Relaxed surfaces of KBaMgMn2As3 (P4/nmm)

Miller indices refer to the conventional cell with roughly a = 4.3 Å, c = 21.3 Å. A slab's termination, or an adsorbate's site, needn't be the most stable one. Unless it was free, the lattice is the bulk crystal's, which may come from another functional.

A (001) slab (6 As, 2 Ba, 2 K, 2 Mg and 4 Mn atoms), relaxed in r2SCAN+rVV10:
16
Lattice="4.2597 0 0 0 4.2597 0 0 0 34.8553" pbc="T T F"
K 1.065 1.065 7.865
As 3.195 3.195 9.237
Mn 3.195 1.065 10.689
Mn 1.065 3.195 10.689
As 1.065 1.065 12.119
Ba 3.195 3.195 13.977
As 1.065 1.065 15.848
Mg 3.195 1.065 17.428
Mg 1.065 3.195 17.428
As 3.195 3.195 19.007
Ba 1.065 1.065 20.878
As 3.195 3.195 22.736
Mn 3.195 1.065 24.166
Mn 1.065 3.195 24.166
As 1.065 1.065 25.618
K 3.195 3.195 26.99

A (103) slab (18 As, 6 Ba, 6 K, 6 Mg and 12 Mn atoms), relaxed in r2SCAN+rVV10 with the first 18 atoms held:
48
Lattice="4.2597 0 0 0 24.8716 0 0 0 26.7832" pbc="T T F"
As 1.065 1.824 11.554
As 3.195 14.293 11.574
As 1.065 10.723 11.919
Mn 3.195 3.051 12.289
Ba 3.195 24.004 12.425
Mg 3.195 19.947 12.478
Mn 3.195 11.972 12.667
K 3.195 8.49 13.064
As 1.065 21.302 13.289
As 3.195 17.498 13.494
K 1.065 5.438 13.719
Mn 1.065 1.957 14.116
Mg 1.065 18.853 14.305
Ba 1.065 14.796 14.358
Mn 1.065 10.877 14.494
As 3.195 3.205 14.864
As 3.195 12.104 15.229
As 1.065 24.507 15.209
As 1.065 3.643 7.982
As 1.065 13.252 8.295
Mn 3.195 4.592 8.749
Mg 3.195 22.022 8.777
Ba 3.195 1.119 8.92
Mn 3.195 14.11 9.084
K 3.195 10.908 9.15
As 1.065 23.376 9.347
K 1.065 7.377 9.665
As 3.195 19.596 9.851
Mn 1.065 4.098 10.471
Mg 1.065 20.965 10.576
Mn 1.065 13.135 10.828
Ba 1.065 17.083 10.798
As 3.195 5.417 11.154
As 1.065 8.511 15.629
Mn 3.195 0.793 15.955
Ba 3.195 21.717 15.985
Mg 3.195 17.835 16.207
Mn 3.195 9.83 16.312
As 1.065 19.204 16.933
K 3.195 6.551 17.118
As 3.195 15.424 17.436
K 1.065 3.02 17.633
Mn 1.065 24.69 17.699
Ba 1.065 12.809 17.864
Mn 1.065 9.337 18.034
Mg 1.065 16.778 18.006
As 3.195 0.676 18.488
As 3.195 10.285 18.801

A (101) slab (18 As, 6 Ba, 6 K, 6 Mg and 12 Mn atoms), relaxed in r2SCAN+rVV10 with the first 20 atoms held:
48
Lattice="4.2597 0 0 0 21.7585 0 0 0 28.3394" pbc="T T F"
Mn 1.065 13.685 11.805
As 1.065 4.17 12.077
As 3.195 15.087 12.085
Mn 3.195 5.572 12.357
As 3.195 18.751 12.816
K 1.065 8.301 12.902
Mg 1.065 20.299 13.125
As 1.065 11.84 13.609
Ba 3.195 1.927 13.801
Mn 3.195 13.268 13.894
Mn 1.065 5.155 14.446
Ba 1.065 16.496 14.538
As 3.195 6.583 14.731
Mg 3.195 19.882 15.214
K 3.195 10.122 15.437
As 1.065 21.43 15.523
Mn 1.065 12.851 15.982
As 1.065 3.336 16.255
As 3.195 14.253 16.262
Mn 3.195 4.738 16.535
As 1.065 4.737 8.088
K 1.065 9.196 8.434
Mn 3.195 5.928 8.454
As 3.195 19.166 8.673
Mg 1.065 20.52 8.751
As 1.065 12.588 9.492
Ba 3.195 2.74 9.806
Mn 3.195 13.751 9.899
Mn 1.065 6.002 10.274
As 3.195 7.456 10.482
Ba 1.065 17.316 10.45
Mg 3.195 20.592 10.88
As 1.065 0.379 11.067
K 3.195 10.824 11.297
K 1.065 7.599 17.043
As 3.195 18.043 17.272
Mg 1.065 19.589 17.459
Ba 3.195 1.106 17.889
As 1.065 10.967 17.858
Mn 3.195 12.421 18.066
Mn 1.065 4.672 18.44
Ba 1.065 15.683 18.533
As 3.195 5.835 18.847
Mg 3.195 19.661 19.589
As 1.065 21.015 19.667
K 3.195 9.227 19.905
Mn 1.065 12.495 19.886
As 3.195 13.686 20.252

A (103) slab (18 As, 6 Ba, 6 K, 6 Mg and 12 Mn atoms), relaxed in r2SCAN+rVV10:
48
Lattice="4.2597 0 0 0 24.8716 0 0 0 26.5585" pbc="T T F"
As 3.195 14.881 7.819
K 1.065 3.089 7.922
Mg 1.065 16.143 8.329
Ba 1.065 12.534 8.916
Mn 1.065 24.416 8.861
Mn 1.065 8.597 9.098
As 3.195 0.851 9.182
As 3.195 9.84 9.496
As 1.065 6.196 9.79
As 1.065 22.096 9.81
Mg 3.195 15.535 10.361
Mn 3.195 23.4 10.446
Mn 3.195 7.462 10.498
Ba 3.195 19.683 10.819
K 3.195 4.023 10.982
As 1.065 16.961 11.032
As 3.195 13.104 11.615
K 1.065 1.037 11.822
Mg 1.065 14.543 12.324
Mn 1.065 22.439 12.344
Mn 1.065 6.467 12.353
Ba 1.065 10.408 12.372
As 3.195 23.696 13.041
As 3.195 7.726 13.084
As 1.065 4.16 13.518
As 1.065 20.131 13.474
Mn 3.195 5.417 14.214
Mg 3.195 13.313 14.235
Ba 3.195 17.449 14.186
Mn 3.195 21.39 14.206
K 3.195 1.948 14.737
As 1.065 14.753 14.944
As 3.195 10.895 15.526
K 1.065 23.834 15.576
Ba 1.065 8.174 15.74
Mn 1.065 4.457 16.113
Mn 1.065 20.395 16.06
Mg 1.065 12.322 16.198
As 3.195 5.761 16.749
As 3.195 21.661 16.769
As 1.065 18.016 17.063
As 1.065 2.134 17.377
Mn 3.195 19.26 17.46
Ba 3.195 15.323 17.642
Mn 3.195 3.441 17.697
Mg 3.195 11.714 18.229
K 3.195 24.768 18.637
As 1.065 12.976 18.739

A (102) slab (18 As, 6 Ba, 6 K, 6 Mg and 12 Mn atoms), relaxed in r2SCAN+rVV10 with the first 20 atoms held:
48
Lattice="4.2597 0 0 0 22.9754 0 0 0 27.8159" pbc="T T F"
As 1.065 20.888 11.526
As 1.065 10.226 11.856
As 3.195 4.852 12.004
As 3.195 17.165 12.334
Mn 3.195 11.578 12.396
As 1.065 1.382 12.912
Mg 1.065 18.632 12.919
K 3.195 8.204 13.342
Mn 3.195 2.71 13.442
Ba 1.065 14.635 13.617
Ba 3.195 21.839 14.199
Mn 1.065 10.788 14.374
K 1.065 5.294 14.474
As 3.195 12.116 14.904
Mg 3.195 17.842 14.897
Mn 1.065 1.921 15.42
As 1.065 19.308 15.482
As 1.065 8.646 15.812
As 3.195 3.273 15.96
As 3.195 15.586 16.29
As 1.065 12.37 7.989
As 3.195 18.57 8.424
Mn 3.195 13.271 8.704
Mg 1.065 19.843 8.839
As 1.065 2.675 9.098
K 3.195 10.095 9.059
Mn 3.195 3.727 9.722
Ba 1.065 16.293 9.731
K 1.065 6.608 10.239
Ba 3.195 0.364 10.465
Mn 1.065 12.521 10.513
Mg 3.195 19.406 10.902
As 3.195 13.79 11.155
Mn 1.065 3.466 11.501
Mn 3.195 10.033 16.315
As 1.065 22.684 16.661
Mg 1.065 17.068 16.914
Mn 3.195 0.978 17.303
Ba 1.065 13.134 17.351
K 3.195 6.89 17.577
Mn 1.065 9.771 18.094
Ba 3.195 20.181 18.084
As 3.195 10.824 18.718
K 1.065 3.404 18.756
Mg 3.195 16.631 18.977
Mn 1.065 0.227 19.112
As 1.065 17.903 19.392
As 3.195 1.129 19.827

A (203) slab (30 As, 10 Ba, 10 K, 10 Mg and 20 Mn atoms), relaxed in r2SCAN+rVV10 with the first 34 atoms held:
80
Lattice="4.2597 0 0 0 44.5473 0 0 0 27.033" pbc="T T F"
Ba 3.195 24.054 11.447
Ba 1.065 16.827 11.506
K 3.195 10.397 11.803
As 1.065 3.564 11.981
As 3.195 40.896 12.043
As 1.065 33.942 12.184
Mn 3.195 4.934 12.391
Mn 1.065 27.208 12.391
Mg 3.195 20.135 12.496
Mg 1.065 42.409 12.496
Mn 1.065 13.063 12.602
Mn 3.195 35.336 12.602
As 3.195 28.602 12.809
As 1.065 21.648 12.949
As 3.195 14.433 13.012
K 1.065 7.6 13.189
Ba 3.195 1.169 13.487
Ba 1.065 38.49 13.546
K 3.195 32.06 13.844
As 1.065 25.227 14.021
As 3.195 18.012 14.084
As 1.065 11.057 14.224
Mn 1.065 4.323 14.431
Mn 3.195 26.597 14.431
Mg 1.065 19.524 14.537
Mg 3.195 41.798 14.537
Mn 3.195 12.452 14.642
Mn 1.065 34.725 14.642
As 3.195 5.718 14.849
As 1.065 43.31 14.99
As 3.195 36.095 15.052
K 1.065 29.262 15.229
Ba 3.195 22.832 15.527
Ba 1.065 15.605 15.586
As 3.195 41.741 7.947
As 1.065 4.528 8.067
As 1.065 35.737 8.146
Mg 1.065 43.081 8.163
Mn 3.195 5.668 8.555
K 1.065 8.867 8.826
Mn 3.195 36.683 8.79
K 3.195 33.544 9.395
Ba 1.065 39.733 9.511
Ba 3.195 2.347 9.587
As 3.195 19.019 10.11
As 1.065 26.233 10.056
As 1.065 12.277 10.17
Mg 3.195 42.923 10.294
Mn 1.065 5.566 10.37
Mg 1.065 20.339 10.42
Mn 3.195 27.363 10.601
As 1.065 44.451 10.616
As 3.195 7.007 10.713
Mn 3.195 13.391 10.694
Mn 1.065 36.085 10.657
K 1.065 30.279 10.923
As 3.195 37.422 11.175
As 1.065 2.237 15.858
K 3.195 9.38 16.11
Mn 1.065 26.268 16.339
As 1.065 32.652 16.32
Mn 3.195 3.574 16.376
Mn 1.065 12.297 16.432
As 3.195 39.756 16.417
Mg 3.195 19.321 16.613
Mn 3.195 34.093 16.663
Mg 1.065 41.284 16.739
As 1.065 20.64 16.923
As 3.195 27.382 16.863
As 3.195 13.426 16.977
Ba 1.065 37.313 17.446
Ba 3.195 44.474 17.522
K 1.065 6.116 17.638
Mn 1.065 2.977 18.243
K 3.195 30.793 18.207
Mn 1.065 33.992 18.478
As 3.195 3.923 18.887
Mg 3.195 41.126 18.87
As 3.195 35.132 18.966
As 1.065 42.466 19.086

A (112) slab (24 As, 8 Ba, 8 K, 8 Mg and 16 Mn atoms, net moment 0.8 μB), relaxed in r2SCAN+rVV10:
64
Lattice="6.0241 0 0 0 22.1716 0 0 0 26.775" pbc="T T F"
K 0.13 12.167 7.145
As 0.006 21.72 7.937
Mn 1.804 4.543 7.967
Mn 4.492 4.834 8.086
Ba 3.034 1.049 8.401
As 3.146 12.235 8.499
As 0.01 3.125 8.942
Mg 1.388 19.86 8.981
Mg 4.652 19.853 8.98
As 5.956 14.273 9.528
Ba 2.994 15.593 9.589
As 3.009 5.994 9.689
K 0.026 7.37 9.884
As 0.01 17.8 9.916
Mn 1.503 12.508 10.394
Mn 4.589 12.487 10.407
K 3.033 9.493 10.455
Mn 4.51 4.131 10.803
Mn 1.473 4.158 10.802
As 3.02 20.75 10.788
Ba 6.023 0.483 11.308
As 0.014 10.605 11.302
As 2.987 2.322 11.733
Mg 1.495 18.829 11.871
Mg 4.538 18.822 11.869
As 3.052 13.295 12.251
As 6.011 5.159 12.602
Ba 0.003 15.164 12.66
K 3.006 6.424 13.023
As 3.013 16.973 13.004
Mn 1.52 11.501 13.169
Mn 4.547 11.488 13.187
Mn 1.492 3.305 13.606
Mn 4.489 3.318 13.588
K 0.006 8.382 13.752
As 6.023 20.004 13.771
Ba 3.009 21.814 14.115
As 3.025 9.647 14.173
As 5.984 1.511 14.524
Mg 1.517 18.149 14.904
Mg 4.499 18.155 14.906
As 0.025 12.484 15.042
As 2.998 4.201 15.472
Ba 3.014 14.323 15.467
Mn 1.539 10.648 15.973
Mn 4.526 10.675 15.972
As 6.016 16.227 15.987
K 6.003 5.313 16.32
Mn 1.509 2.298 16.381
Mn 4.447 2.319 16.368
K 2.986 7.436 16.891
As 3.002 19.177 16.859
As 0.003 8.812 17.086
As 3.08 0.533 17.247
Ba 0.018 21.385 17.186
As 3.002 11.681 17.833
Mg 1.625 17.117 17.794
Mg 4.384 17.124 17.795
As 5.89 2.571 18.276
Ba 6.002 13.757 18.373
Mn 4.544 9.972 18.689
Mn 1.208 10.263 18.807
As 3.006 15.258 18.838
K 2.882 2.639 19.63

A (113) slab (24 As, 8 Ba, 8 K, 8 Mg and 16 Mn atoms), relaxed in r2SCAN+rVV10 with the first 30 atoms held:
64
Lattice="6.0241 0 0 3.0121 23.172 0 0 0 26.0456" pbc="T T F"
As 6.024 20.515 10.865
As 6.024 12.992 10.95
K 6.024 5.837 11.191
Mn 1.506 2.687 11.493
Mn 4.518 2.687 11.493
Mg 4.518 18.474 11.636
Mg 7.53 18.474 11.636
Ba 3.012 22.241 11.596
Ba 3.012 14.707 11.676
Mn 1.506 11.088 11.779
Mn 4.518 11.088 11.779
K 3.012 7.938 12.081
As 3.012 0.783 12.322
As 6.024 16.433 12.407
As 6.024 9.16 12.598
As 6.024 3.441 13.447
As 3.012 19.34 13.638
As 3.012 11.817 13.724
K 3.012 4.662 13.965
Mn 1.506 1.513 14.266
Mn 4.518 1.513 14.266
Ba 6.024 13.532 14.45
Mg 4.518 17.299 14.41
Mg 7.53 17.299 14.41
Ba 6.024 21.066 14.369
Mn 1.506 9.913 14.553
Mn 4.518 9.913 14.553
K 6.024 6.764 14.855
As 3.012 22.781 15.095
As 3.012 15.258 15.181
K 3.012 6.779 7.331
As 6.024 5.744 7.899
As 3.012 21.831 8.136
As 3.012 14.139 8.334
Ba 3.012 0.159 8.848
Mn 1.382 3.969 8.852
Mn 4.642 3.969 8.852
Ba 6.024 15.691 8.938
Mg 4.4 19.863 8.911
Mg 7.648 19.863 8.911
K 6.024 9.014 9.107
Mn 1.648 12.323 9.187
Mn 4.376 12.323 9.187
As 6.024 1.981 9.572
As 3.012 17.698 9.576
As 3.012 10.304 9.808
As 3.012 4.608 10.65
As 3.012 7.992 15.396
As 3.012 2.297 16.237
As 6.024 10.62 16.474
As 6.024 18.075 16.469
Mn 1.648 0.277 16.858
Mn 4.376 0.277 16.858
K 6.024 3.586 16.938
Mg 4.636 15.91 17.134
Mg 7.413 15.909 17.134
Ba 3.012 20.082 17.107
Mn 1.382 8.632 17.193
Mn 4.642 8.632 17.193
Ba 3.012 12.442 17.198
As 6.024 21.634 17.711
As 6.024 13.942 17.909
As 6.024 6.856 18.147
K 3.012 5.822 18.715

A (111) slab (24 As, 8 Ba, 8 K, 8 Mg and 16 Mn atoms, net moment 1 μB), relaxed in r2SCAN+rVV10:
64
Lattice="6.0241 0 0 3.0121 21.5491 0 0 0 27.73" pbc="T T F"
K 2.855 13.251 7.094
Mg 7.439 20.973 8.061
As 5.865 13.607 8.381
Mn 1.266 5.926 8.889
Mn 4.555 6.233 8.945
Ba 5.998 17.081 8.967
As 2.897 19.204 9.015
As 3.03 15.754 9.067
As 3.082 0.938 9.524
Ba 6.063 2.606 9.947
As 3.039 4.64 10.088
Mn 4.406 14.139 10.228
Mn 7.494 14.155 10.217
As 6.053 7.588 10.387
K 3.004 8.989 10.388
Mg 4.518 20.617 10.557
K 5.978 11.166 10.689
Mg 7.526 20.594 10.871
As 2.963 12.39 11.357
Mn 1.571 5.945 11.757
Mn 4.563 5.91 11.759
As 5.944 15.185 11.938
Ba 2.95 17.106 12.071
As 5.973 18.901 12.152
As 6.069 0.434 12.493
Ba 3.071 2.296 12.778
As 6.088 4.261 12.944
Mn 4.454 13.521 13.106
Mn 7.476 13.53 13.086
As 3.06 7.189 13.393
K 6.055 8.492 13.632
Mg 4.528 20.289 13.829
Mg 7.52 20.283 13.901
K 2.982 10.531 14.098
As 5.977 11.834 14.337
Mn 1.56 5.493 14.644
Mn 4.582 5.502 14.624
As 2.948 14.762 14.786
Ba 5.965 16.727 14.952
As 2.967 18.589 15.237
As 3.063 0.122 15.578
Ba 6.087 1.916 15.659
As 3.092 3.838 15.792
Mn 4.474 13.113 15.971
Mn 7.465 13.078 15.973
As 6.073 6.633 16.373
Mg 4.523 19.978 16.859
K 3.058 7.857 17.041
Mg 7.53 19.955 17.173
K 6.033 10.034 17.343
As 2.984 11.435 17.343
Mn 1.542 4.868 17.513
Mn 4.63 4.884 17.502
As 5.998 14.382 17.642
Ba 2.973 16.417 17.783
As 5.954 18.085 18.206
As 6.006 3.269 18.663
As 3.127 21.368 18.715
Ba 3.038 1.942 18.763
Mn 4.482 12.79 18.785
Mn 7.77 13.097 18.841
As 3.171 5.416 19.349
Mg 4.609 19.599 19.669
K 6.181 5.772 20.636

A (111) slab (24 As, 8 Ba, 8 K, 8 Mg and 16 Mn atoms, net moment 2.3 μB), relaxed in r2SCAN+rVV10 with the first 24 atoms held:
64
Lattice="6.0241 0 0 3.0121 21.5491 0 0 0 27.2887" pbc="T T F"
As 3.012 4.631 11.405
As 6.024 7.489 11.808
K 3.012 8.803 11.994
Mg 4.518 20.707 12.153
Mg 7.53 20.707 12.153
K 6.024 11.062 12.313
As 3.012 12.376 12.498
As 6.024 15.234 12.901
Mn 1.506 5.837 13.096
Mn 4.518 5.837 13.096
Ba 3.012 17.077 13.162
As 6.024 18.933 13.424
As 6.024 0.511 13.865
Ba 3.012 2.367 14.127
Mn 4.518 13.607 14.193
Mn 7.53 13.607 14.193
As 6.024 4.21 14.387
As 3.012 7.068 14.791
K 6.024 8.382 14.976
Mg 4.518 20.286 15.136
Mg 7.53 20.286 15.136
K 3.012 10.641 15.295
As 6.024 11.955 15.481
As 3.012 14.813 15.884
K 5.961 8.103 7.55
As 5.999 1.727 7.919
Ba 3.03 3.522 8.179
Mn 4.471 14.444 8.468
Mn 7.269 14.754 8.471
As 6.1 5.018 8.58
As 2.94 7.768 8.864
K 2.957 11.221 9.085
Mg 4.396 21.543 9.155
Mg 7.635 21.524 9.157
As 6.005 12.795 9.482
As 2.979 15.714 10.013
Mn 1.489 6.289 10.113
Mn 4.505 6.255 10.16
Ba 5.987 17.602 10.308
As 3.013 19.52 10.288
As 3.009 0.965 10.912
Ba 6.029 2.929 11.181
Mn 7.536 13.988 11.245
Mn 4.512 14.018 11.26
Mn 1.512 5.426 16.029
Mn 4.512 5.456 16.044
Ba 6.02 16.515 16.108
As 3.015 18.479 16.377
Ba 6.062 1.842 16.981
As 6.023 21.473 17
Mn 7.543 13.189 17.129
Mn 4.535 13.154 17.175
As 3.046 3.73 17.276
As 6.043 6.649 17.807
Mg 4.641 19.45 18.134
Mg 7.425 19.469 18.132
K 3.067 8.223 18.204
As 3.084 11.675 18.424
As 5.949 14.426 18.709
Mn 4.779 4.69 18.818
Mn 1.553 5 18.821
Ba 2.994 15.922 19.11
As 6.049 17.717 19.37
K 6.088 11.341 19.739

A (111) slab (24 As, 8 Ba, 8 K, 8 Mg and 16 Mn atoms), relaxed in r2SCAN+rVV10 with the first 24 atoms held:
64
Lattice="6.0241 0 0 3.0121 21.5491 0 0 0 27.2887" pbc="T T F"
As 3.012 4.631 11.405
As 6.024 7.489 11.808
K 3.012 8.803 11.994
Mg 4.518 20.707 12.153
Mg 7.53 20.707 12.153
K 6.024 11.062 12.313
As 3.012 12.376 12.498
As 6.024 15.234 12.901
Mn 1.506 5.837 13.096
Mn 4.518 5.837 13.096
Ba 3.012 17.077 13.162
As 6.024 18.933 13.424
As 6.024 0.511 13.865
Ba 3.012 2.367 14.127
Mn 4.518 13.607 14.193
Mn 7.53 13.607 14.193
As 6.024 4.21 14.387
As 3.012 7.068 14.791
K 6.024 8.382 14.976
Mg 4.518 20.286 15.136
Mg 7.53 20.286 15.136
K 3.012 10.641 15.295
As 6.024 11.955 15.481
As 3.012 14.813 15.884
K 6.019 7.898 7.448
Ba 3.01 3.93 7.95
As 6.024 2.15 7.974
Mn 4.423 14.436 8.444
As 6.024 4.743 8.537
Mn 7.321 14.747 8.475
As 3.009 7.53 8.699
K 2.964 11.13 9.046
Mg 1.425 0.274 9.206
Mg 4.599 0.274 9.206
As 6.005 12.822 9.486
As 2.984 15.771 10.047
As 3.011 19.743 10.132
Mn 1.476 6.207 10.156
Mn 4.54 6.206 10.154
Ba 5.976 17.618 10.233
As 3.012 1.052 11.05
Mn 7.545 13.999 11.241
Ba 6.025 2.967 11.309
Mn 4.511 14.034 11.256
Mn 1.513 5.41 16.033
Mn 4.504 5.445 16.047
Ba 6.023 16.477 15.98
As 3.012 18.392 16.239
Ba 6.072 1.826 17.055
Mn 4.548 13.237 17.133
Mn 7.508 13.238 17.134
As 3.04 3.673 17.242
As 6.026 21.25 17.157
As 6.044 6.622 17.802
Mg 4.599 19.17 18.083
Mg 7.45 19.17 18.083
K 3.06 8.314 18.242
As 3.015 11.914 18.59
Mn 4.727 4.697 18.813
Mn 1.601 5.008 18.844
As 6.024 14.701 18.752
Ba 3.014 15.514 19.339
As 6.025 17.294 19.314
K 6.03 11.546 19.841

A (110) slab (24 As, 8 Ba, 8 K, 8 Mg and 16 Mn atoms, net moment 5.4 μB), relaxed in r2SCAN+rVV10 with the first 26 atoms held:
64
Lattice="6.0241 0 0 0 21.3375 0 0 0 27.8483" pbc="T T F"
As 0 1.579 12.418
Ba 3.012 3.453 12.418
As 0 5.315 12.418
As 3.012 8.201 12.418
K 0 9.528 12.418
K 3.012 11.81 12.418
As 0 13.137 12.418
As 3.012 16.022 12.418
Ba 0 17.885 12.418
As 3.012 19.759 12.418
Mg 1.506 0 13.924
Mg 4.518 0 13.924
Mn 1.506 6.745 13.924
Mn 4.518 6.745 13.924
Mn 1.506 14.592 13.924
Mn 4.518 14.592 13.924
As 3.012 1.579 15.43
Ba 0 3.453 15.43
As 3.012 5.315 15.43
As 0 8.201 15.43
K 3.012 9.528 15.43
K 0 11.81 15.43
As 3.012 13.137 15.43
As 0 16.022 15.43
Ba 3.012 17.885 15.43
As 0 19.759 15.43
Mn 1.345 6.531 8.027
K 0.081 13.174 8.107
Mg 4.426 21.262 8.106
Mn 4.618 6.656 8.227
K 3.034 9.839 9.216
As 3.082 1.625 9.347
As 5.935 19.664 9.286
As 3.005 5.3 9.449
As 0.032 8.251 9.368
As 3.106 13.289 9.455
Ba 2.991 17.561 9.497
Ba 0.028 3.314 9.577
As 5.921 16.037 9.622
Mg 1.52 21.269 10.665
Mn 1.511 6.779 10.947
Mn 4.528 14.548 10.939
Mn 1.512 14.589 10.948
Mg 4.532 21.295 10.936
Mn 4.523 6.778 10.975
Mg 1.493 0.042 16.913
Mn 4.512 6.749 16.9
Mn 1.496 6.79 16.909
Mn 1.501 14.56 16.873
Mn 4.513 14.559 16.901
Mg 4.504 0.068 17.183
As 0.103 5.3 18.227
Ba 5.997 18.024 18.271
Ba 3.033 3.776 18.352
As 2.918 8.049 18.393
As 3.019 16.038 18.399
As 5.992 13.087 18.48
As 2.942 19.712 18.501
As 0.089 1.674 18.562
K 2.99 11.498 18.632
Mn 1.406 14.681 19.622
Mg 1.598 0.076 19.742
K 5.943 8.163 19.741
Mn 4.679 14.806 19.821
